Relaxed structures: amorphous SiO2/HfO2 with an oxide layer of 50% Ba and 50% Na

Each slab has the added oxide between SiO2 below and HfO2 above. Learned potentials melted, quenched and relaxed it. DFT then relaxed only its middle, for up to 12 steps.

A slab (Ba4Hf24Na4O102Si24), relaxed in r2SCAN:
158
Lattice="10.5 0 0 0 10.5 0 0 0 29" pbc="T T F"
O 0.985 2.749 5.239
O 1.237 5.369 5.366
O 4.037 5.784 5.437
O 2.121 0.061 5.613
O 10.129 0.573 5.614
O 2.299 7.861 5.591
O 9.185 4.072 5.822
Si 1.067 1.28 5.949
Si 0.334 4.105 5.937
O 6.572 4.59 5.925
Si 2.515 6.272 5.914
O 8.583 8.67 5.919
O 7.373 2.01 6.001
O 6.233 7.219 5.985
Si 5.492 5.781 6.251
Si 7.741 3.559 6.453
Si 1.964 9.177 6.488
Si 9.562 9.841 6.527
O 6.373 9.893 6.458
Si 7.108 8.425 6.618
Si 7.122 0.737 7.017
O 0.416 9.106 7.038
O 8.574 0.166 7.544
O 1.441 1.63 7.518
O 0.587 4.054 7.537
O 2.531 6.176 7.532
O 5.068 5.57 7.812
O 2.905 9.26 7.814
O 7.752 3.458 8.109
O 3.155 3.699 8.082
O 7.347 8.009 8.177
O 6.284 1.317 8.273
Si 1.657 3.068 8.254
Si 3.575 5.255 8.366
O 9.696 7.151 8.845
Si 8.228 7.537 9.391
Si 2.428 9.261 9.353
O 1.643 7.898 9.587
Si 7.978 3.144 9.667
O 1.529 0.031 9.792
O 1.251 2.948 9.83
O 0.986 5.42 9.761
O 3.641 5.551 9.93
Si 0.434 6.917 9.858
O 9.31 3.972 10.037
O 7.519 6.286 10.105
Ba 5.013 1.401 10.441
O 6.701 3.827 10.483
Si 0.345 4.135 10.496
O 8.353 8.746 10.46
O 3.679 9.25 10.456
O 8.197 1.745 10.566
Si 6.886 5.294 11.195
Si 1.529 0.477 11.385
O 10.365 7.059 11.352
Si 3.849 5.718 11.518
O 0.083 1.178 11.733
O 5.477 5.896 11.71
O 2.745 1.386 11.773
Si 8.991 1.324 11.936
O 3.185 7.173 12.002
Si 3.179 8.797 11.986
Si 7.96 8.902 12.001
O 0.271 4.386 12.093
O 6.349 8.964 12.14
O 1.704 9.489 12.169
O 3.31 4.612 12.482
O 7.816 5.226 12.51
O 8.537 10.358 12.495
Hf 9.681 6.014 12.812
O 5.724 0.894 13.024
Na 1.916 2.99 13.062
O 8.508 7.823 13.077
O 8.649 2.335 13.195
O 4.097 9.251 13.244
Si 5.641 9.858 13.374
Na 6.263 6.855 13.668
Na 2.575 6.178 13.917
Na 6.108 2.624 14.265
O 0.415 6.704 14.259
Si 9.349 2.735 14.636
O 9.474 4.398 14.75
O 0.236 1.99 14.829
O 6.314 9.304 14.751
Ba 9.062 9.575 15.078
O 4.627 6.065 15.241
O 8.313 2.314 15.867
O 1.849 4.718 15.862
Hf 0.02 5.672 15.857
O 4.669 2.999 16.131
O 9.16 7.253 16.283
Hf 3.772 4.871 16.42
Ba 5.223 8.071 16.749
Ba 1.324 2.118 17.118
O 9.724 0.41 17.62
O 3.291 6.326 17.737
O 6.539 0.724 17.816
O 3.502 0.929 17.826
Hf 8.331 1.91 17.865
Hf 5.079 2.247 17.882
O 10.23 5.592 17.887
O 6.894 6.285 17.895
Hf 8.833 7.135 18.231
O 4.474 4.08 18.504
O 6.874 3.229 18.566
O 9.716 3.026 18.662
O 10.402 8.298 18.845
O 7.851 8.82 18.906
O 1.799 3.829 19.134
O 4.786 9.117 19.181
Hf 6.546 5.081 19.367
Hf 10.027 10.068 19.418
Hf 3.101 5.378 19.462
Hf 6.561 10.116 19.531
Hf 3.362 10.432 19.514
Hf 0.023 4.608 19.573
O 1.359 0.428 19.797
O 8.319 0.81 19.942
O 8.463 5.831 19.94
O 4.906 1.119 20.02
O 4.949 6.105 20.083
O 1.362 6.178 20.099
O 10.157 10.158 21.646
O 3.144 4.907 21.654
O 6.654 4.912 21.651
O 10.151 4.911 21.657
O 3.146 10.155 21.653
O 6.655 10.158 21.651
O 6.652 2.183 21.843
O 10.15 2.185 21.844
O 3.159 7.432 21.849
O 6.659 7.435 21.841
O 10.162 7.433 21.849
O 3.149 2.179 21.853
Hf 1.398 1.065 22.136
Hf 4.902 1.067 22.138
Hf 8.403 1.067 22.132
Hf 1.408 6.315 22.143
Hf 4.908 6.318 22.136
Hf 8.408 6.318 22.137
Hf 3.15 3.65 23.238
Hf 6.653 3.652 23.232
Hf 10.15 3.651 23.238
Hf 3.159 8.901 23.238
Hf 6.661 8.9 23.233
Hf 10.161 8.903 23.234
O 1.402 4.94 23.615
O 4.901 4.942 23.604
O 8.399 4.944 23.61
O 1.403 10.19 23.607
O 4.905 10.192 23.606
O 8.412 10.192 23.601
O 1.396 2.498 23.665
O 4.904 2.502 23.663
O 8.4 2.501 23.66
O 1.413 7.748 23.67
O 4.914 7.75 23.665
O 8.408 7.751 23.662

A slab (Ba4Hf24Na4O102Si24), relaxed in r2SCAN:
158
Lattice="10.5 0 0 0 10.5 0 0 0 29" pbc="T T F"
O 5.09 1.649 5.438
O 3.092 10.142 5.421
O 2.459 2.173 5.454
O 7.808 2.2 5.703
O 2.63 7.328 5.728
Si 3.602 1.123 5.923
O 10.441 2.784 6.018
O 6.095 4.151 5.965
O 2.141 4.635 6.111
O 9.418 0.23 6.181
Si 6.279 2.517 6.155
O 0.182 6.115 6.173
Si 3.26 8.761 6.271
Si 1.507 3.139 6.35
Si 9.194 1.832 6.48
Si 1.749 6.162 6.504
O 4.846 8.746 6.494
O 8.343 5.433 6.61
O 9.32 8.074 6.738
O 6.265 6.781 6.91
Si 6.777 5.261 6.955
O 7.219 9.412 7.033
Si 9.443 6.507 7.109
Si 8.832 9.543 7.134
Si 6.088 8.315 7.4
O 3.617 1.126 7.554
O 2.619 8.9 7.749
O 6.202 2.205 7.754
O 1.699 2.822 7.945
O 8.988 1.961 8.104
O 1.749 6.509 8.111
O 6.53 4.688 8.455
Si 3.077 2.262 8.581
O 9.324 9.931 8.633
O 4.138 3.494 8.681
O 9.465 6.393 8.741
Si 5.746 3.326 8.832
Si 2.61 7.685 8.823
O 5.972 8.357 9.033
O 3.969 6.852 9.137
Na 0.039 3.459 9.279
Si 9.278 0.852 9.389
O 1.694 8.324 9.94
O 0.247 1.157 10.063
O 2.689 1.876 10.083
Si 5.043 7.599 10.073
Si 9.401 5.966 10.345
O 6.102 3.064 10.383
O 8.13 0.872 10.504
O 9.333 4.442 10.682
O 5.648 6.379 10.893
O 4.289 8.706 10.936
O 8.223 6.868 11.039
Si 1.585 1.181 11.059
O 0.265 6.506 11.121
Si 0.924 7.947 11.297
O 10.429 9.169 11.6
O 2.399 10.386 11.569
Si 6.94 6.429 11.904
Si 6.274 3.41 11.988
Si 7.687 0.803 12.098
Si 3.264 9.142 12.113
O 7.036 4.861 12.336
O 1.166 2.006 12.383
O 2.165 7.899 12.37
O 7.42 2.361 12.549
O 6.442 10.406 12.505
O 4.921 3.416 12.803
O 8.952 0.256 12.954
O 6.477 7.409 13.053
Si 10.027 9.561 13.146
Ba 4.047 5.839 13.367
O 4.05 9.21 13.467
Ba 9.454 4.489 13.773
O 9.807 8.15 13.845
O 0.741 10.352 13.915
Si 1.06 1.503 14
Hf 6.101 9.175 14.17
O 10.336 2.264 14.716
O 2.425 1.616 14.804
O 7.816 9.198 15.162
O 7.892 6.026 15.265
Ba 4.769 2.422 15.423
O 4.801 5.039 15.412
O 5.454 7.789 15.589
O 0.146 6.147 15.728
Hf 9.096 7.627 15.698
Ba 2.697 9.27 15.694
O 5.27 10.293 15.682
Na 8.771 0.665 15.893
Hf 6.189 5.98 16.376
Na 0.925 2.185 16.806
O 0.044 8.736 16.794
O 6.555 4.133 17.269
O 7.716 7.698 17.337
Hf 5.996 9.078 17.275
O 7.137 0.228 17.516
O 1.66 4.148 17.509
Hf 0.96 6.026 17.526
O 2.556 7.255 17.525
O 2.107 0.41 17.626
O 5.376 7.1 18.017
O 9.755 0.936 18.176
Hf 0.427 9.825 18.382
O 4.358 9.428 18.472
O 9.775 6.22 18.552
O 4.307 2.441 18.733
Hf 5.96 3.817 19.064
O 4.338 5.114 19.116
Hf 3.738 7.162 19.093
Hf 8.08 0.343 19.173
Hf 3.273 0.49 19.194
Hf 2.731 3.847 19.153
Hf 8.266 7.343 19.236
O 9.395 9.092 19.413
Na 9.236 4.04 19.472
O 7.18 2.201 19.639
O 1.946 5.73 19.609
O 6.949 9.075 19.604
O 1.902 2.082 19.688
O 7.179 5.544 19.662
O 1.974 9.29 19.653
O 0.224 0.386 21.26
O 5.474 0.38 21.272
O 0.22 3.881 21.261
O 5.47 3.875 21.274
O 0.222 7.383 21.262
O 5.471 7.371 21.273
O 2.754 0.38 21.456
O 8.002 0.378 21.466
O 2.749 3.884 21.458
O 7.997 3.875 21.474
O 2.751 7.383 21.458
O 8 7.377 21.469
Hf 1.636 2.131 21.739
Hf 1.635 5.632 21.742
Hf 1.636 9.132 21.742
Hf 6.885 2.126 21.761
Hf 6.885 5.626 21.76
Hf 6.888 9.127 21.756
Hf 4.22 0.378 22.853
Hf 9.477 0.379 22.851
Hf 4.218 3.88 22.854
Hf 9.477 3.877 22.852
Hf 4.218 7.379 22.854
Hf 9.475 7.378 22.852
O 0.272 2.132 23.218
O 5.515 2.126 23.233
O 0.271 5.63 23.219
O 5.516 5.624 23.233
O 0.271 9.134 23.217
O 5.515 9.128 23.223
O 3.073 2.131 23.269
O 8.33 2.125 23.286
O 3.073 5.633 23.273
O 8.331 5.63 23.282
O 3.072 9.13 23.276
O 8.329 9.13 23.282

A slab (Ba4Hf24Na4O102Si24), relaxed in r2SCAN:
158
Lattice="10.5 0 0 0 10.5 0 0 0 29" pbc="T T F"
O 4.387 8.602 5.26
O 2.157 7.042 5.4
O 7.006 9.18 5.425
O 1.742 9.541 5.478
O 4.971 0.527 5.67
O 9.665 8.575 5.687
Si 2.89 8.423 5.835
Si 5.517 9.542 5.976
O 5.868 2.868 6.114
O 2.182 4.626 6.139
O 10.315 5.756 6.079
O 10.125 0.453 6.207
O 7.888 6.806 6.183
O 8.047 4.34 6.284
Si 8.16 8.385 6.258
Si 0.329 9.527 6.297
O 3.144 2.26 6.423
Si 1.388 6 6.377
Si 4.702 1.822 6.581
O 0.4 2.81 6.598
Si 8.85 5.644 6.748
Si 1.938 3.24 6.902
Si 7.188 3.207 7.006
Si 9.874 1.693 7.179
O 8.286 2.009 7.162
O 3.113 8.473 7.452
O 5.635 9.435 7.59
O 0.643 9.047 7.835
O 1.496 6.551 7.908
O 8.072 8.752 7.853
O 4.987 1.571 8.174
O 8.966 5.626 8.371
Si 1.843 8.073 8.376
O 1.97 3.516 8.487
O 6.578 3.609 8.476
O 10.328 1.296 8.664
Si 6.776 9.222 8.717
Si 5.47 2.739 9.242
O 7.193 0.192 9.322
O 4.238 3.766 9.631
Si 2.793 3.037 9.804
O 6.28 8.224 9.827
Na 0.655 10.295 9.917
Si 9.134 5.674 9.983
O 1.888 7.968 9.987
O 3.142 1.47 10.19
Na 10.413 2.852 10.163
O 0.235 5.746 10.337
O 8.49 4.262 10.51
Si 7.961 0.236 10.718
O 6.206 2.525 10.665
O 9.131 9.563 10.735
O 8.515 6.911 10.873
O 8.608 1.714 11.005
Si 1.23 6.833 11.081
Si 7.65 3.025 11.237
O 1.955 3.217 11.22
Ba 4.993 6.811 11.25
Si 9.143 8.218 11.661
Si 2.471 1.597 11.757
O 1.336 0.51 11.904
O 6.942 10.36 11.916
O 2.377 6.226 11.959
O 0.209 7.819 11.951
O 7.457 3.434 12.752
O 3.357 1.809 13.061
O 4.343 8.282 13.148
O 8.454 8.632 13.069
Si 7.519 9.991 13.403
Ba 2.073 9.319 13.739
O 8.207 0.822 13.933
Ba 2.701 4.1 14.048
O 6.305 9.576 14.366
Hf 8.297 2.791 14.455
O 10.303 2.766 14.518
Si 5.214 8.349 14.49
O 5.9 6.917 14.791
O 5.016 3.99 15.123
O 0.105 0.198 15.234
O 8.015 4.742 15.18
Si 0.43 1.762 15.637
O 4.279 8.85 15.727
Hf 6.25 5.246 15.849
Ba 4.915 1.417 15.937
O 1.994 2.104 15.883
Na 9.664 6.291 15.906
O 0.783 8.259 15.928
O 8.63 8.816 16.112
Si 10.125 9.393 16.143
O 7.543 2.254 16.197
O 10.312 2.162 17.103
O 2.596 4.522 17.476
O 6.659 4.302 17.643
O 6.329 9.584 17.64
O 9.784 4.664 17.681
O 2.763 9.649 17.675
O 10.379 9.898 17.674
Hf 8.435 3.188 17.797
O 6.059 6.928 17.773
Hf 4.6 8.565 17.751
Hf 1.722 2.838 17.985
O 9.829 7.371 17.98
O 3.169 7.138 18.141
Hf 1.282 8.168 18.137
Hf 7.882 8.336 18.061
O 3.466 1.834 18.31
O 8.448 1.667 19.038
Hf 2.793 5.45 19.233
Hf 2.84 0.239 19.348
Na 6.486 0.562 19.327
Hf 6.476 5.442 19.292
Hf 9.799 5.798 19.314
Hf 9.894 0.401 19.365
O 1.128 1.443 19.401
O 1.141 6.671 19.527
O 7.976 6.804 19.488
O 8.375 9.465 19.647
O 1.269 4.089 19.696
O 8.151 4.254 19.732
O 4.641 4.685 19.737
O 4.48 9.476 19.666
O 1.183 9.393 19.79
O 2.915 0.147 21.423
O 6.41 0.15 21.425
O 9.916 0.152 21.422
O 2.908 5.402 21.428
O 6.41 5.398 21.427
O 9.908 5.401 21.426
O 2.912 2.873 21.613
O 6.407 2.873 21.618
O 9.909 2.876 21.62
O 2.909 8.122 21.624
O 6.413 8.12 21.615
O 9.905 8.124 21.621
Hf 1.16 3.991 21.906
Hf 4.658 3.993 21.908
Hf 8.157 3.99 21.909
Hf 1.159 9.238 21.906
Hf 4.662 9.238 21.907
Hf 8.159 9.24 21.906
Hf 2.912 1.403 23.005
Hf 6.408 1.405 23.009
Hf 9.911 1.403 23.006
Hf 2.906 6.652 23.013
Hf 6.41 6.654 23.01
Hf 9.904 6.653 23.012
O 1.164 0.107 23.377
O 4.663 0.11 23.38
O 8.163 0.113 23.374
O 1.163 2.549 23.43
O 4.657 2.554 23.436
O 8.157 2.553 23.435
O 1.157 5.357 23.382
O 4.656 5.36 23.383
O 8.157 5.361 23.382
O 1.153 7.799 23.436
O 4.662 7.802 23.434
O 8.155 7.805 23.441

A slab (Ba4Hf24Na4O102Si24), relaxed in r2SCAN:
158
Lattice="10.5 0 0 0 10.5 0 0 0 29" pbc="T T F"
O 2.104 0.169 5.414
O 1.002 2.716 5.351
O 2.278 7.878 5.373
O 9.487 4.816 5.469
O 1.642 5.239 5.48
O 3.65 2.209 5.617
O 10.461 9.365 5.676
Si 0.465 4.179 5.894
Si 2.14 1.703 5.966
Si 1.547 9.244 5.955
O 7.857 9.764 6.022
O 6.905 5.936 6.117
O 4.192 6.049 6.059
Si 2.596 6.413 6.078
O 9.032 7.354 6.059
O 5.622 3.816 6.215
Si 8.516 5.862 6.33
O 6.033 1.217 6.388
Si 9.152 8.893 6.487
Si 4.952 2.414 6.564
Si 5.515 5.344 6.731
Si 6.982 0.121 7.09
O 0.287 3.91 7.484
O 2.01 1.713 7.602
O 2.138 6.531 7.633
O 1.738 9.137 7.558
O 8.753 5.523 7.894
O 6.092 9.52 7.92
O 8.085 0.843 8.074
O 4.447 2.524 8.115
O 9.304 9.105 8.123
O 5.449 5.414 8.367
O 3.814 0.083 8.482
O 6.889 3.253 8.466
Si 2.284 7.912 8.455
Si 3.244 1.565 8.644
Si 9.769 4.477 8.584
O 3.886 8.082 8.704
Si 4.805 9.402 8.891
Si 7.936 2.19 9.007
O 9.323 3.031 9.24
Si 6.27 4.427 9.527
O 0.156 5.25 9.708
Si 9.308 9.101 9.731
O 1.594 7.558 9.89
O 2.764 1.99 10.11
Na 3.271 5.017 10.23
O 9.532 7.593 10.26
O 10.419 10.133 10.325
O 7.533 4.875 10.423
O 7.916 9.578 10.446
O 7.463 1.695 10.481
O 5.118 3.876 10.471
Si 0.329 6.674 10.533
O 5.136 9.561 10.451
Si 7.677 0.371 11.376
Si 2.646 1.829 11.736
Si 0.043 0.081 11.921
Ba 9.695 3.793 11.891
O 1.072 1.353 11.957
O 0.599 6.229 12.023
Si 4.913 10.029 11.976
O 3.702 0.607 12.163
O 6.361 0.253 12.336
O 9.012 0.747 12.26
O 2.907 3.126 12.59
Na 1.958 8.04 12.602
Ba 5.861 4.256 12.843
O 4.288 6.14 12.787
O 4.56 8.783 12.893
O 0.353 9.418 12.898
Si 4.295 7.389 13.786
Na 9.551 7.832 13.815
O 8.362 4.462 13.932
O 7.773 9.013 14.394
Ba 2.308 4.929 14.501
O 2.906 7.441 14.544
Na 3.881 1.175 14.671
Ba 7.618 1.281 14.804
O 5.581 7.329 14.863
O 5.351 2.915 15.094
O 0.017 3.466 15.067
Si 9.391 4.671 15.14
O 10.098 6.154 15.249
Si 6.495 8.681 15.231
O 5.552 10.019 15.34
O 8.874 4.377 16.673
O 3.871 5.021 16.783
O 3.982 1.33 16.94
O 9.246 1.281 16.904
O 6.699 8.303 16.858
O 1.253 1.352 17.024
Hf 5.212 3.176 17.032
O 1.319 8.469 17.048
O 9.343 8.515 16.981
O 6.536 1.419 17.119
O 1.097 4.901 17.115
O 6.388 4.942 17.061
Hf 0.074 6.82 17.203
O 4.168 8.421 17.163
Hf 0.004 3.029 17.252
Hf 5.15 6.605 17.333
Hf 5.16 10.236 17.405
Hf 10.497 10.152 17.465
Hf 2.649 1.446 18.53
Hf 7.805 4.798 18.493
Hf 2.591 4.888 18.511
O 9.019 6.515 18.474
Hf 7.945 8.361 18.521
Hf 7.915 1.415 18.576
O 3.756 3.198 18.598
Hf 2.686 8.399 18.573
O 9.083 3.116 18.754
O 3.775 6.578 18.814
O 6.499 6.709 18.949
O 6.523 10.047 18.945
O 9.046 10.144 18.872
O 3.733 10.202 18.874
O 1.252 3.113 18.966
O 6.522 3.15 18.964
O 1.251 6.7 18.961
O 1.244 10.146 19.027
O 7.65 1.39 20.646
O 7.653 4.897 20.649
O 2.403 1.394 20.658
O 2.406 4.892 20.665
O 2.403 8.387 20.658
O 7.651 8.389 20.653
O 5.123 1.383 20.846
O 10.379 1.393 20.848
O 10.378 8.391 20.846
O 5.128 4.886 20.855
O 10.38 4.889 20.852
O 5.127 8.383 20.852
Hf 0.997 3.141 21.147
Hf 6.239 3.135 21.13
Hf 0.997 6.64 21.143
Hf 6.245 6.636 21.14
Hf 0.994 10.14 21.138
Hf 6.241 10.136 21.135
Hf 3.659 1.382 22.243
Hf 8.906 1.39 22.232
Hf 3.662 4.883 22.248
Hf 8.906 4.889 22.235
Hf 3.659 8.382 22.244
Hf 8.909 8.39 22.235
O 2.367 3.135 22.622
O 7.614 3.142 22.598
O 2.367 6.642 22.62
O 7.616 6.641 22.614
O 2.367 10.139 22.609
O 7.615 10.146 22.604
O 4.811 3.13 22.665
O 10.055 3.139 22.668
O 4.811 6.632 22.671
O 10.056 6.642 22.661
O 4.81 10.132 22.668
O 10.056 10.14 22.661

A slab (Ba4Hf24Na4O102Si24), relaxed in r2SCAN:
158
Lattice="10.5 0 0 0 10.5 0 0 0 29" pbc="T T F"
O 3.56 4.599 5.277
O 1.228 3.155 5.48
O 6.222 5.467 5.531
O 5.62 2.829 5.603
O 1.014 5.761 5.63
O 0.452 0.403 5.875
Si 5.069 4.354 5.924
Si 2.032 4.522 5.929
O 8.871 6.285 5.945
O 6.392 0.08 5.988
O 6.923 8.059 6.052
O 0.21 8.219 6.135
Si 7.275 6.494 6.286
Si 0.953 1.858 6.441
Si 10.4 6.647 6.431
Si 6.131 1.59 6.555
Si 10.399 9.663 6.807
Si 7.186 9.444 6.867
O 8.786 9.761 6.978
O 2.431 1.623 7.05
O 7.603 1.926 7.114
O 10.278 2.245 7.495
O 4.848 4.446 7.53
O 2.263 4.556 7.541
O 5.017 1.381 7.709
O 8.531 4.134 7.87
O 7.056 6.276 7.878
Si 8.781 2.547 8.002
O 0.083 6.417 8.041
Si 3.51 1.493 8.243
O 0.661 9.747 8.253
O 6.623 9.384 8.402
Si 3.548 4.322 8.5
Si 7.683 5.137 8.809
O 2.73 8.232 8.875
O 3.064 0.186 9.052
O 3.448 2.837 9.147
Si 1.908 9.599 9.223
O 5.142 7.065 9.355
O 8.588 2.203 9.548
Si 10.212 6.543 9.63
O 6.464 4.652 9.765
O 3.844 5.105 9.859
O 8.851 5.646 9.856
Si 3.922 7.964 9.935
Si 6.356 9.418 10.029
O 9.876 8.026 10.13
Si 5.3 5.705 10.242
O 4.747 9.31 10.345
O 9.41 0 10.534
O 6.812 0.419 10.506
O 0.886 5.954 10.572
Si 8.29 1.121 10.749
O 1.359 9.585 10.75
O 7.049 8.296 11.015
Na 9.836 3.69 11.092
Si 10.259 9.255 11.139
O 3.179 7.316 11.215
O 1.208 2.572 11.408
O 5.634 6.125 11.756
Si 1.98 6.299 11.799
Na 5.904 2.197 11.913
O 8.252 1.964 12.084
O 2.631 4.864 12.102
Si 2.169 3.326 12.393
Si 6.382 7.525 12.357
O 3.623 2.579 12.723
O 10.091 9.176 12.698
O 1.425 7.066 13.053
O 5.397 8.506 13.11
Ba 2.973 9.283 13.286
O 7.389 6.824 13.433
Ba 10.2 1.081 13.753
O 1.335 3.428 13.806
O 5.75 3.578 14.004
Si 4.452 2.554 14.163
O 5.034 1.072 14.306
Na 6.685 9.933 14.303
Hf 6.411 5.398 14.61
Ba 10.212 7.653 14.943
O 3.435 3.031 15.338
O 8.399 0.307 15.383
Si 1.781 3.246 15.377
O 1.542 9.696 15.41
Na 7.45 2.487 15.519
O 4.957 5.867 15.704
O 1.03 1.903 15.797
O 7.835 4.966 15.831
O 1.349 4.604 16.123
Ba 4.7 0.254 16.854
Hf 1.031 0.1 17.092
O 9.872 9.092 17.167
O 6.648 9.276 17.248
Hf 8.236 10.466 17.342
O 6.83 1.568 17.438
O 10.001 6.355 17.602
O 2.926 6.867 17.588
O 2.635 1.185 17.723
O 9.904 1.212 17.665
Hf 4.71 5.704 17.737
O 6.515 6.795 17.66
Hf 8.046 5.477 17.889
Hf 1.434 5.424 17.955
O 3.299 4.304 18.222
O 6.143 4.333 18.186
O 1.381 9.196 18.697
O 8.519 3.79 18.782
O 0.955 3.795 18.956
Hf 9.977 8.031 18.98
Hf 6.485 8.253 19.046
O 4.624 9.193 19.009
Hf 2.797 2.534 19.143
Hf 6.613 2.609 19.101
Hf 9.959 2.43 19.231
Hf 2.995 8.102 19.224
O 8.315 9.209 19.201
O 4.729 1.855 19.509
O 1.213 6.725 19.63
O 4.698 6.67 19.593
O 8.265 6.679 19.57
O 8.189 1.417 19.709
O 1.171 1.403 19.759
O 2.955 2.65 21.289
O 6.458 2.654 21.286
O 9.949 2.657 21.29
O 2.971 7.899 21.282
O 6.464 7.903 21.282
O 9.957 7.904 21.288
O 2.96 0.124 21.478
O 6.464 0.128 21.477
O 9.962 0.127 21.48
O 2.963 5.372 21.481
O 6.463 5.375 21.484
O 9.963 5.378 21.491
Hf 1.211 1.24 21.771
Hf 4.712 1.242 21.766
Hf 8.211 1.246 21.769
Hf 1.216 6.488 21.771
Hf 4.715 6.491 21.768
Hf 8.212 6.494 21.774
Hf 2.961 3.904 22.874
Hf 6.46 3.904 22.874
Hf 9.959 3.905 22.878
Hf 2.966 9.152 22.866
Hf 6.464 9.156 22.866
Hf 9.963 9.157 22.871
O 1.205 2.608 23.244
O 4.71 2.61 23.241
O 8.204 2.612 23.247
O 1.22 7.859 23.238
O 4.719 7.861 23.239
O 8.209 7.863 23.246
O 1.215 5.05 23.304
O 4.709 5.054 23.299
O 8.21 5.055 23.303
O 1.213 10.299 23.297
O 4.713 10.303 23.291
O 8.215 10.306 23.294

A slab (Ba4Hf24Na4O102Si24), relaxed in r2SCAN:
158
Lattice="10.5 0 0 0 10.5 0 0 0 29" pbc="T T F"
O 8.038 7.598 5.297
O 9.515 9.741 5.319
O 1.297 8.131 5.382
O 1.598 0.231 5.547
O 1.614 5.299 5.5
O 8.597 4.931 5.682
O 2.584 2.646 5.796
O 6.602 9.758 5.776
Si 8.099 9.102 5.927
Si 0.568 9.525 5.88
Si 1.216 6.733 6.223
O 4.185 0.449 6.258
O 0.085 3.268 6.294
Si 1.607 3.85 6.304
Si 8.619 6.443 6.261
Si 2.69 1.112 6.379
O 10.165 6.702 6.662
Si 9.147 3.828 6.758
O 7.977 2.748 6.924
Si 5.559 10.349 6.916
O 8.351 9.051 7.538
O 0.426 9.484 7.506
O 7.773 6.522 7.634
O 2.138 6.81 7.558
O 6.371 1.012 7.663
O 2.039 4.202 7.823
O 2.243 1.185 7.949
O 9.152 0.88 8.124
Si 7.746 1.691 8.119
O 5.19 9.317 8.147
O 9.245 4.48 8.266
Si 9.56 9.828 8.294
Si 2.451 5.575 8.571
Si 8.066 5.465 8.814
O 4.051 5.562 8.816
O 6.657 4.666 8.893
Si 2.69 1.402 9.518
Na 1.491 8.124 9.483
O 4.141 0.693 9.676
Si 4.936 9.776 9.658
O 7.434 1.867 9.787
Si 5.344 5.228 9.75
O 1.536 5.909 9.793
O 9.854 9.265 9.758
O 6.5 9.939 10.015
O 8.796 6.044 10.133
O 1.458 0.678 10.294
O 2.794 2.84 10.275
O 5.946 6.513 10.547
Na 0.644 4.019 10.582
O 4.024 8.785 10.583
O 4.933 4.123 10.842
Si 7.096 0.654 10.88
Si 9.537 9.462 11.341
O 8.525 0.2 11.497
Si 3.563 3.618 11.583
Si 9.136 6.426 11.682
O 2.494 4.82 11.922
O 9.218 8.014 11.876
Si 1.362 0.618 11.954
Si 6.309 6.763 12.149
Si 3.377 8.862 12.105
O 6.113 0.531 12.189
O 0.088 5.857 12.151
O 6.689 8.359 12.21
O 0.277 9.923 12.22
O 2.365 7.584 12.254
O 2.705 10.305 12.335
O 7.784 5.972 12.475
Si 1.708 6.058 12.643
O 0.988 1.926 12.729
O 3.933 2.869 12.91
O 5.208 6.276 13.143
Si 6.076 9.59 13.07
O 4.524 9.038 13.246
O 1.792 5.863 14.213
Ba 5.987 4.023 14.35
Ba 9.429 0.802 14.537
O 6.816 9.771 14.455
O 7.201 1.922 14.758
Ba 2.172 3.26 14.871
Ba 3.507 7.519 15.354
O 10.389 2.638 15.923
Na 7.939 8.333 15.89
O 10.008 9.224 15.907
Hf 6.263 0.734 15.961
O 5.139 5.781 16.114
O 4.913 2.334 16.29
O 4.921 9.587 16.333
O 7.884 0.324 17.068
Na 0.425 5.948 17.39
O 1.711 3.93 17.57
O 1.642 7.99 17.557
Hf 10.486 9.197 17.724
Hf 0.05 2.724 17.816
O 6.762 4.12 17.785
O 6.746 7.74 17.787
O 0.902 0.687 17.885
Hf 5.669 5.92 17.926
O 5.772 0.744 18.203
Hf 5.209 2.723 18.213
O 9.507 7.421 18.199
Hf 5.226 9.202 18.211
O 9.625 4.478 18.401
O 4.246 7.336 18.464
O 4.352 4.589 18.786
O 8.953 2.164 19.033
Hf 7.684 0.642 19.121
O 3.525 2.181 19.11
O 3.565 9.699 19.174
O 9.03 9.658 19.229
Hf 2.48 7.811 19.328
Hf 2.198 0.681 19.409
Hf 8.017 4.029 19.368
Hf 2.505 4.096 19.36
Hf 8.036 7.831 19.375
O 7.024 5.933 19.764
O 1.683 5.952 19.782
O 1.175 2.516 19.877
O 6.561 2.488 19.866
O 1.196 9.36 19.891
O 6.561 9.372 19.853
O 2.555 0.684 21.509
O 7.805 0.684 21.514
O 2.553 4.184 21.512
O 7.805 4.184 21.515
O 2.555 7.684 21.508
O 7.807 7.683 21.514
O 0.026 0.684 21.702
O 5.277 0.684 21.706
O 0.025 4.185 21.706
O 5.275 4.182 21.706
O 0.026 7.684 21.705
O 5.279 7.683 21.705
Hf 1.141 2.435 21.993
Hf 6.393 2.434 21.998
Hf 1.14 5.935 21.992
Hf 6.392 5.932 21.996
Hf 1.142 9.434 21.991
Hf 6.393 9.433 21.995
Hf 3.805 0.682 23.096
Hf 9.058 0.682 23.097
Hf 3.804 4.181 23.096
Hf 9.055 4.183 23.1
Hf 3.805 7.683 23.093
Hf 9.056 7.684 23.098
O 2.51 2.436 23.468
O 4.952 2.433 23.523
O 7.761 2.436 23.473
O 10.203 2.432 23.519
O 2.509 5.938 23.467
O 4.95 5.931 23.518
O 7.76 5.935 23.472
O 10.202 5.934 23.521
O 2.511 9.437 23.465
O 4.952 9.432 23.518
O 7.761 9.436 23.471
O 10.204 9.434 23.518
